Relaxed point defects in IrZn15 (P-6m2)

Each is one defect in a periodic cell, named by the atoms that it adds and removes. Nearby atoms may have rearranged, and its site needn't be the most stable one. Unless it was free, the lattice is the bulk crystal's, which may come from another functional.

One Zn vacancy (Ir3Zn44), relaxed in r2SCAN:
47
Lattice="8.1895 4.7282 0 -8.1895 4.7282 0 2.7298 4.7282 8.6203" pbc="T T T"
Ir -0.011 0.057 0.025
Zn -1.335 2.383 0.02
Zn 1.333 2.381 0.02
Zn -5.435 4.688 0.003
Ir -2.675 4.709 0.025
Zn 0.001 4.693 0.02
Ir 2.686 4.69 0.025
Zn 5.44 4.689 0.003
Zn -4.051 7.095 0.003
Zn -1.389 7.129 0.003
Zn 1.387 7.133 0.003
Zn 4.048 7.091 0.003
Zn -2.682 3.137 2.129
Zn 2.683 3.137 2.143
Zn -4.07 5.5 2.136
Zn -1.329 5.483 2.143
Zn 1.328 5.482 2.129
Zn 4.068 5.503 2.136
Zn -6.836 5.565 2.129
Zn 6.835 5.564 2.143
Zn 0.002 7.91 2.136
Zn -2.73 7.88 2.226
Zn 2.73 7.88 2.224
Zn 1.324 2.387 4.23
Zn 0 4.681 4.23
Zn 6.865 7.116 4.23
Zn -2.699 4.708 4.304
Zn 2.697 4.712 4.304
Zn 5.449 4.744 4.313
Zn -4.103 7.076 4.313
Zn -1.346 7.094 4.313
Zn 1.348 7.096 4.307
Zn 4.1 7.076 4.307
Zn 0.002 9.493 4.304
Zn 2.741 9.469 4.307
Zn -2.73 7.88 6.4
Zn 2.73 7.88 6.413
Zn 8.19 7.88 6.356
Zn 1.351 5.518 6.479
Zn 4.09 5.513 6.494
Zn -0.001 7.887 6.494
Zn 5.465 7.867 6.479
Zn -1.349 10.247 6.5
Zn 4.1 10.242 6.494
Zn 6.819 10.229 6.5
Zn 1.374 10.256 6.479
Zn 2.719 12.621 6.5

One interstitial H atom (HIr3Zn45), relaxed in r2SCAN with the lattice free:
49
Lattice="0 -0.0126 8.6758 8.2016 4.7304 -0.0065 0 9.4609 -0.0129" pbc="T T T"
Zn 0.011 4.676 -0.007
Zn 5.466 4.691 0.001
Zn 1.404 7.097 -0.006
Ir 0.011 9.419 0.031
Zn 2.757 9.421 -0.006
Zn 6.82 11.828 -0.013
H 0.011 1.451 0.677
Zn 2.729 3.141 2.128
Zn 1.383 5.512 2.135
Zn 4.102 5.504 2.138
Zn 5.495 7.872 2.122
Zn 4.122 10.235 2.132
Zn 6.841 10.242 2.128
Zn 6.792 5.469 2.195
Zn 0.011 7.856 2.169
Zn 2.757 7.864 2.246
Zn 1.432 10.199 2.189
Zn 5.467 12.594 2.24
Zn 0.011 3.188 2.264
Zn 1.387 2.339 4.325
Zn 0.011 4.738 4.346
Zn 2.737 4.715 4.32
Zn 1.37 7.073 4.337
Zn 4.126 7.068 4.324
Zn 6.836 7.07 4.318
Zn 0.011 9.447 4.343
Zn 5.487 9.446 4.313
Zn 4.097 11.798 4.318
Zn 6.854 11.803 4.331
Zn 5.46 4.721 4.357
Zn 2.764 9.452 4.35
Zn 0.011 3.138 6.407
Zn 2.742 7.865 6.422
Zn 5.482 12.595 6.415
Zn 2.77 3.162 6.487
Zn 1.382 5.5 6.524
Zn 4.114 5.511 6.526
Zn 6.851 5.496 6.53
Zn 0.011 7.868 6.52
Zn 5.453 7.893 6.481
Zn 1.373 10.226 6.523
Zn 4.11 10.242 6.519
Zn 6.842 10.231 6.517
Zn 1.459 2.437 8.588
Zn 6.765 7.168 8.581
Ir 2.758 4.74 8.663
Zn 4.066 7.108 8.664
Ir 5.466 9.47 8.657
Zn 4.158 11.838 8.657

One interstitial C atom (CIr4Zn60), relaxed in r2SCAN with the lattice free:
65
Lattice="0 0 -8.6754 -5.4802 -9.492 0 -5.4802 9.492 0" pbc="T T T"
Ir -10.952 -0.002 -8.668
Ir -5.485 -0.002 -8.668
Ir -8.219 4.733 -8.668
Ir -2.738 4.741 -8.653
Zn -6.831 -7.114 -8.647
Zn -4.154 -7.098 -8.611
Zn -5.479 -4.771 -8.647
Zn -9.571 -2.368 -8.647
Zn -6.866 -2.368 -8.647
Zn -8.219 -0.058 -8.611
Zn -6.803 2.394 -8.611
Zn -4.126 2.378 -8.647
Zn -5.478 4.72 -8.647
Zn -6.857 -3.965 -6.481
Zn -4.105 -3.947 -6.538
Zn -5.465 -1.591 -6.538
Zn -9.623 0.766 -6.506
Zn -6.814 0.766 -6.506
Zn -4.098 0.776 -6.538
Zn -1.379 0.776 -6.538
Zn -8.219 3.199 -6.506
Zn -2.738 3.168 -6.481
Zn -6.852 5.545 -6.538
Zn -4.1 5.527 -6.481
Zn -5.492 7.901 -6.538
Zn -5.497 -6.323 -6.424
Zn -8.219 -1.609 -6.424
Zn -2.738 -1.587 -6.43
Zn -5.46 3.169 -6.424
Zn -4.162 -7.093 -4.403
Zn -2.738 -4.65 -4.361
Zn -8.219 -0.068 -4.403
Zn -5.391 -0.056 -4.361
Zn -0.086 -0.056 -4.361
Zn -6.795 2.399 -4.403
Zn -5.447 -4.731 -4.323
Zn -6.815 -2.362 -4.323
Zn -4.11 -2.379 -4.342
Zn -2.738 -0.004 -4.342
Zn -4.106 2.33 -4.323
Zn -1.371 2.33 -4.323
Zn -2.738 4.741 -4.302
Zn -5.51 4.761 -4.323
Zn -6.847 7.113 -4.342
Zn -4.142 7.13 -4.323
C -8.219 1.577 -3.152
Zn -2.738 -1.587 -2.258
Zn -5.597 -6.265 -2.209
Zn -4.118 -3.958 -2.156
Zn -8.219 -1.724 -2.209
Zn -5.482 -1.597 -2.156
Zn -4.102 0.793 -2.156
Zn -1.375 0.793 -2.156
Zn -5.36 3.227 -2.209
Zn -6.839 5.534 -2.156
Zn -5.475 7.895 -2.156
Zn -6.853 -3.963 -2.142
Zn -9.695 0.724 -2.068
Zn -6.742 0.724 -2.068
Zn -2.738 3.164 -2.142
Zn -8.219 3.282 -2.068
Zn -4.104 5.529 -2.142
Zn -4.077 -2.36 -0.019
Zn -1.4 -2.36 -0.019
Zn -2.738 -0.042 -0.019

One interstitial N atom (Ir4NZn60), relaxed in r2SCAN with the lattice free:
65
Lattice="-0.0002 0.0001 -8.5808 -11.0205 -0.0014 0.0005 -5.509 9.5447 0.0005" pbc="T T T"
Zn -9.66 0.808 -6.476
Zn -4.095 0.81 -6.504
Zn -1.368 0.803 -6.484
Zn -8.285 3.19 -6.476
Zn -2.736 3.192 -6.459
Zn -12.396 5.547 -6.459
Zn -9.643 5.556 -6.483
Zn -6.903 5.569 -6.475
Zn -4.127 5.566 -6.48
Zn -11.013 7.914 -6.503
Zn -5.518 7.968 -6.475
Zn -6.874 0.788 -6.406
Zn -11.034 3.189 -6.377
Zn -5.464 3.223 -6.39
Zn -13.787 7.893 -6.39
Zn -8.263 7.953 -6.371
Zn -2.683 0.035 -4.302
Zn -0.069 0.004 -4.302
N -6.853 0.775 -4.303
Zn -12.4 2.392 -4.301
Zn -9.652 2.391 -4.302
Zn -4.079 2.398 -4.301
Zn -6.913 2.711 -4.301
Zn -11.026 4.771 -4.301
Zn -8.302 4.831 -4.301
Zn -5.487 4.835 -4.302
Zn -2.754 4.773 -4.302
Zn -12.381 7.107 -4.301
Zn -9.636 7.079 -4.301
Zn -4.174 7.109 -4.302
Zn -6.875 7.152 -4.301
Zn -14.068 9.404 -4.3
Zn -10.697 9.359 -4.301
Zn -6.875 0.788 -2.197
Zn -11.034 3.189 -2.227
Zn -5.463 3.223 -2.212
Zn -13.787 7.893 -2.212
Zn -8.263 7.953 -2.232
Zn -9.66 0.809 -2.126
Zn -4.095 0.81 -2.1
Zn -1.367 0.803 -2.12
Zn -8.286 3.19 -2.126
Zn -2.736 3.192 -2.144
Zn -12.396 5.546 -2.143
Zn -9.643 5.556 -2.119
Zn -6.902 5.569 -2.128
Zn -4.127 5.566 -2.123
Zn -11.013 7.914 -2.1
Zn -5.517 7.968 -2.128
Ir -10.991 0.024 -0.011
Ir -5.547 0.022 -0.011
Zn -12.37 2.401 -0.011
Zn -9.685 2.411 -0.011
Zn -6.848 2.399 -0.01
Zn -4.151 2.415 -0.011
Zn -11.019 4.74 -0.011
Ir -8.271 4.735 -0.011
Zn -5.524 4.745 -0.011
Ir -13.755 4.76 -0.01
Zn -15.135 7.184 -0.011
Zn -12.431 7.161 -0.01
Zn -9.59 7.168 -0.011
Zn -6.92 7.178 -0.011
Zn -13.766 9.504 -0.01
Zn -8.246 9.496 -0.011

One interstitial F atom (FIr4Zn60), relaxed in r2SCAN with the lattice free:
65
Lattice="0.0051 0.003 -8.6407 -5.4999 -9.5256 0.0061 -5.4995 9.5254 0" pbc="T T T"
Zn -4.152 -7.161 -8.631
Zn -6.84 -7.136 -8.619
Zn -4.085 -2.355 -8.61
Zn -9.604 -2.35 -8.619
Zn -8.281 -0.01 -8.631
Zn -6.853 2.398 -8.498
Zn -6.88 -3.968 -6.516
Zn -4.135 -3.951 -6.491
Zn -5.493 -1.6 -6.491
Zn -6.864 0.695 -6.517
Zn -9.648 0.784 -6.493
Zn -4.122 0.791 -6.508
Zn -1.372 0.78 -6.508
Zn -8.333 3.239 -6.517
Zn -2.728 3.191 -6.518
Zn -6.879 5.566 -6.508
Zn -4.103 5.573 -6.518
Zn -5.514 7.954 -6.508
Zn -5.517 -6.352 -6.405
Zn -8.263 -1.596 -6.405
Zn -2.74 -1.578 -6.417
Zn -5.404 3.234 -6.431
Zn -6.897 2.372 -4.612
Zn -4.117 -2.373 -4.353
Zn -1.396 2.351 -4.367
Zn -4.165 7.147 -4.367
Zn -8.243 -4.755 -4.341
Zn -5.502 -4.74 -4.336
Zn -2.752 -4.745 -4.329
Zn -6.859 -2.389 -4.336
Zn -8.256 0.033 -4.327
Zn -5.489 -0.005 -4.329
Zn -2.748 0.017 -4.34
Zn -0.011 -0.002 -4.339
Zn -9.603 2.365 -4.327
Zn -4.116 2.362 -4.341
Zn -5.516 4.786 -4.341
Zn -6.862 7.143 -4.34
F -6.866 2.39 -2.457
Zn -5.597 -6.375 -2.269
Zn -8.323 -1.653 -2.269
Zn -2.725 -1.569 -2.257
Zn -6.867 -3.961 -2.162
Zn -4.14 -3.863 -2.153
Zn -5.419 -1.648 -2.153
Zn -4.146 0.801 -2.158
Zn -1.38 0.768 -2.156
Zn -2.637 3.164 -2.157
Zn -5.107 3.406 -2.205
Zn -6.883 5.54 -2.158
Zn -4.081 5.666 -2.157
Zn -5.528 7.953 -2.156
Zn -6.884 0.375 -2.105
Zn -9.659 0.777 -2.148
Zn -8.62 3.382 -2.105
Ir -8.237 -4.752 -0.027
Zn -5.491 -4.801 -0.005
Ir -2.752 -4.738 0
Zn -1.407 -2.369 -0.011
Zn -6.907 -2.349 -0.005
Ir -5.482 -0.009 0
Zn -2.759 -0.028 -0.011
Ir -0.027 -0.012 -0.005
Zn -4.162 2.383 -0.002
Zn -5.52 4.735 -0.002

One interstitial B atom (BIr4Zn60), relaxed in r2SCAN with the lattice free:
65
Lattice="-0.0002 -0.0407 -9.8544 -5.2408 -9.0542 -0.0399 -5.2408 9.0542 0.0402" pbc="T T T"
Zn -5.239 -4.594 -9.841
Zn -6.572 -2.3 -9.805
Zn -3.907 -2.3 -9.805
Ir -7.864 4.475 -9.78
Zn -5.239 4.465 -9.816
Ir -2.615 4.475 -9.78
B -5.239 -8.11 -8.406
Zn -5.239 7.722 -7.691
Zn -6.544 0.659 -7.64
Zn -3.934 0.659 -7.641
Zn -7.839 2.994 -7.575
Zn -2.64 2.994 -7.575
Zn -6.545 5.395 -7.559
Zn -3.933 5.395 -7.559
Zn -6.562 -3.814 -7.531
Zn -3.917 -3.814 -7.531
Zn -5.239 -1.578 -7.515
Zn -5.239 3.031 -7.45
Zn -5.239 -6.183 -7.241
Zn -7.826 -1.559 -6.955
Zn -2.653 -1.559 -6.955
Zn -8.962 0.72 -6.83
Zn -1.517 0.72 -6.83
Zn -6.574 2.199 -5.268
Zn -3.904 2.199 -5.268
Zn -5.239 4.538 -5.295
Zn -5.239 -4.549 -5.189
Zn -5.239 -0.048 -4.99
Zn -6.516 -2.353 -4.775
Zn -3.963 -2.353 -4.775
Zn -9.139 2.273 -4.724
Zn -1.339 2.273 -4.724
Zn -7.816 4.472 -4.749
Zn -2.663 4.472 -4.749
Zn -6.535 6.709 -4.737
Zn -3.944 6.709 -4.737
Zn -5.239 9.012 -4.677
Zn -7.798 -0.026 -4.629
Zn -2.681 -0.026 -4.629
Zn -5.239 3.015 -3.015
Zn -5.239 -5.98 -2.676
Zn -7.851 -1.563 -2.532
Zn -2.628 -1.563 -2.532
Zn -9.157 0.77 -2.393
Zn -6.512 0.786 -2.35
Zn -3.967 0.786 -2.35
Zn -1.322 0.77 -2.394
Zn -5.239 7.463 -2.43
Zn -6.549 -3.799 -2.258
Zn -3.929 -3.799 -2.258
Zn -5.239 -1.526 -2.289
Zn -7.825 3.014 -2.298
Zn -2.653 3.014 -2.299
Zn -6.539 5.199 -2.27
Zn -3.94 5.199 -2.27
Ir -5.239 9.051 -0.204
Zn -9.149 -2.257 -0.103
Zn -1.329 -2.257 -0.103
Zn -7.856 -0.033 -0.099
Zn -2.623 -0.033 -0.099
Ir -5.239 -0.016 -0.024
Zn -9.163 2.27 -0.046
Zn -6.529 2.261 -0.017
Zn -3.949 2.261 -0.017
Zn -1.316 2.27 -0.046

One interstitial O atom (Ir4OZn60), relaxed in r2SCAN with the lattice free:
65
Lattice="-0.0034 -0.0019 -8.6432 -5.4982 -9.5105 -0.0047 -5.4872 9.5042 0" pbc="T T T"
Zn -6.886 -2.365 -8.637
Zn -1.395 -2.348 -8.64
Zn -8.234 -0.031 -8.637
Ir -5.501 -0.009 -8.637
Zn -5.473 4.717 -8.64
Ir -8.219 4.757 -8.625
Zn -6.87 -3.963 -6.497
Zn -4.08 -3.9 -6.491
Zn -5.502 -1.577 -6.491
Zn -1.365 0.505 -6.546
Zn -9.609 0.782 -6.497
Zn -6.859 0.774 -6.491
Zn -4.15 0.771 -6.488
Zn -8.16 3.166 -6.491
Zn -2.988 3.315 -6.546
Zn -6.848 5.55 -6.488
Zn -4.111 5.604 -6.498
Zn -5.432 7.892 -6.498
Zn -5.208 -6.176 -6.433
Zn -8.217 -1.577 -6.395
Zn -2.774 -1.618 -6.387
Zn -5.531 3.158 -6.387
O -6.855 -7.127 -6.062
Zn -8.252 -4.703 -4.318
Zn -5.475 -4.696 -4.309
Zn -9.606 -2.379 -4.302
Zn -6.843 -2.367 -4.309
Zn -4.136 -2.373 -4.294
Zn -10.942 -0.044 -4.318
Zn -8.214 0.007 -4.309
Zn -5.504 -0.011 -4.303
Zn -2.763 -0.001 -4.311
Zn -9.547 2.356 -4.309
Zn -6.866 2.355 -4.294
Zn -4.125 2.358 -4.311
Zn -8.211 4.763 -4.296
Zn -5.487 4.774 -4.305
Zn -6.839 7.115 -4.305
Zn -1.381 2.37 -4.105
Zn -5.407 -6.291 -2.256
Zn -8.226 -1.582 -2.227
Zn -2.752 -1.594 -2.225
Zn -1.349 0.716 -2.169
Zn -5.499 3.164 -2.225
Zn -2.797 3.224 -2.169
Zn -6.858 -3.951 -2.143
Zn -4.093 -3.944 -2.128
Zn -5.494 -1.571 -2.133
Zn -9.593 0.787 -2.143
Zn -6.85 0.778 -2.133
Zn -4.133 0.781 -2.144
Zn -8.205 3.178 -2.128
Zn -6.859 5.543 -2.122
Zn -4.12 5.559 -2.142
Zn -5.476 7.907 -2.142
Zn -6.838 -7.117 -0.129
Zn -4.151 -7.121 -0.01
Zn -5.498 -4.788 -0.01
Ir -8.224 -4.743 -0.027
Zn -9.569 -2.358 -0.019
Zn -4.085 -2.351 -0.009
Ir -10.962 0 -0.027
Zn -2.754 -0.007 -0.018
Zn -6.821 2.388 -0.009
Zn -4.125 2.369 -0.018
